Relaxed structures from a DFT study of these cases:
- the reaction C4H9S* + H2 → BuSH + H* at a full inhibitor layer of butanethiol (bound by BuSH + OH* → C4H9S* + H2O; 2.7 per nm²) on amorphous TiO2 with 4.1 OH per nm²
- H2 adsorbed on a full inhibitor layer of butanethiol (bound by BuSH + OH* → C4H9S* + H2O; 2.7 per nm²) on amorphous TiO2 with 4.1 OH per nm²

They can include metastable forms and reference structures, such as a clean host or a free molecule. Learned potentials proposed many of the starting structures, and made any amorphous part.

A slab (C12H30O71S3Ti36), relaxed in r2SCAN+rVV10 with the first 47 atoms held:
152
Lattice="13 0 0 -6.5 11.2583 0 0 0 32.5" pbc="T T F"
O 7.145 3.862 6
O -3.152 5.491 6.403
O 4.19 3.112 6.476
O 3.922 0.177 6.751
Ti 8.773 4.061 6.781
O -2.293 8.465 6.923
O 9.6 2.466 7.042
Ti 5.65 3.967 7.07
Ti -2.344 6.75 7.476
Ti 3.905 1.723 7.724
O 5.365 5.664 7.66
Ti -2.189 10.043 7.885
O -0.652 6.258 7.987
Ti 9.406 1.253 8.396
O 8.118 4.448 8.43
O 4.618 8.38 8.356
O 4.009 11.092 8.418
O 5.609 2.754 8.466
O 7.615 0.843 8.588
O 2.293 1.978 8.579
O -0.467 9.516 8.633
O -3.709 9.711 8.83
Ti 5.281 6.845 9.042
O 4.681 0.531 9.054
O -3.212 6.684 9.059
O 7.301 7.459 9.077
O 1.489 4.777 9.332
O 6.505 10.214 9.358
Ti 4.756 9.804 9.48
Ti 6.247 1.338 9.596
Ti 8.244 5.801 9.605
Ti 0.101 5.889 9.558
Ti -5.105 9.102 9.731
O 9.809 2.031 9.945
O 3.756 6.204 9.909
Ti 1.299 1.832 10.098
Ti 0.307 9.35 10.187
O 2.165 9.78 10.227
O -0.526 1.768 10.281
O 6.402 5.481 10.282
O 0.693 7.411 10.531
Ti 2.87 4.807 10.566
O -1.097 5.112 10.661
O 4.293 3.589 10.766
O 5.373 8.192 10.752
O -0.17 11.157 10.923
O 1.778 0.325 10.963
O 6.787 2.584 11.097
Ti 10.99 1.412 11.198
O 8.908 5.047 11.157
O 1.799 3.09 11.332
O -1.34 8.963 11.335
O 4.386 10.718 11.251
O -4.43 8.721 11.433
Ti 5.795 4.268 11.453
Ti -2.443 4.925 11.835
Ti 2.682 10.121 11.94
O 1.945 5.518 12.101
O 8.82 0.702 12.213
O 10.69 3.037 12.164
O 4.644 5.627 12.31
Ti 1.539 7.312 12.283
O 3.145 8.164 12.333
Ti -2.866 8.552 12.282
Ti 5.092 7.54 12.383
O 0.959 9.344 12.447
O -2.406 6.755 12.505
Ti 2.199 0.094 12.726
Ti 7.488 1.836 12.68
Ti -0.724 10.4 12.684
O -2.683 10.528 12.751
O 6.812 6.957 12.983
O 11.912 1.176 13.069
Ti 1.872 3.415 13.209
O 6.214 3.959 13.368
O 5.562 9.017 13.439
O 6.267 0.763 13.456
O 2.277 1.668 13.537
O -5.512 10.37 13.656
O -2.137 4.747 13.775
Ti -1.46 2.954 13.895
O 0.579 6.942 13.888
O 0.27 3.602 13.976
H 0.307 6.017 14.003
O -3.705 8.188 14.031
Ti 7.367 8.341 13.977
Ti 5.515 10.844 13.995
O 8.289 2.708 14.105
Ti 4.701 5.06 14.137
O -0.983 9.358 14.2
O 3.64 10.505 14.18
O 3.193 4.097 14.254
Ti -2.848 6.429 14.397
O 4.265 6.814 14.514
H 7.222 0.313 14.902
Ti 7.398 4.298 15.028
O 8.605 5.601 14.976
O 10.645 2.436 15.363
Ti -0.229 8.25 15.381
O 7.994 0.334 15.501
O -1.55 6.867 15.49
H 4.52 2.164 15.592
O 5.874 5.149 15.616
O 1.514 8.846 15.611
O 6.843 7.992 15.656
H 2.099 1.645 15.848
Ti 8.938 1.974 15.837
Ti 2.876 9.983 15.783
H -4.797 10.361 15.898
Ti 5.147 7.39 16.047
S 12.635 0.337 16.075
H -2.593 11.091 16.12
O 4.173 8.857 16.412
O 7.947 3.284 16.506
C 4.637 1.789 16.613
C -5.196 11.072 16.619
C 2.221 1.027 16.738
H 5.676 1.481 16.748
H -3.057 8.523 16.839
C 3.69 0.62 16.852
H 4.444 2.619 17.297
H 8.421 6.691 17.538
S -0.779 8.958 17.516
S 9.75 0.429 17.639
H 1.923 1.643 17.592
H 4.918 6.627 17.556
H -5.328 10.549 17.568
H 3.886 0.178 17.833
C -2.526 8.486 17.793
H 7.337 0.233 17.922
H -2.129 6.378 17.879
H -2.948 9.268 18.429
C 8.85 6.713 18.546
C -2.683 7.125 18.453
C 8.183 0.336 18.605
H 9.22 4.583 18.667
H 1.72 9.493 19.04
H 8.096 1.295 19.121
H 8.287 7.475 19.098
H 7.62 5.06 19.231
C 8.671 5.355 19.211
H -2.233 7.153 19.452
C 1.713 10.439 19.592
H -0.404 10.575 19.92
H 9.041 5.369 20.239
H 2.637 10.471 20.178
C 0.504 10.477 20.522
H 0.294 8.339 20.758
H 7.062 0.112 21.153
C 0.41 9.226 21.385
H 1.311 9.094 21.987
H -0.442 9.273 22.065
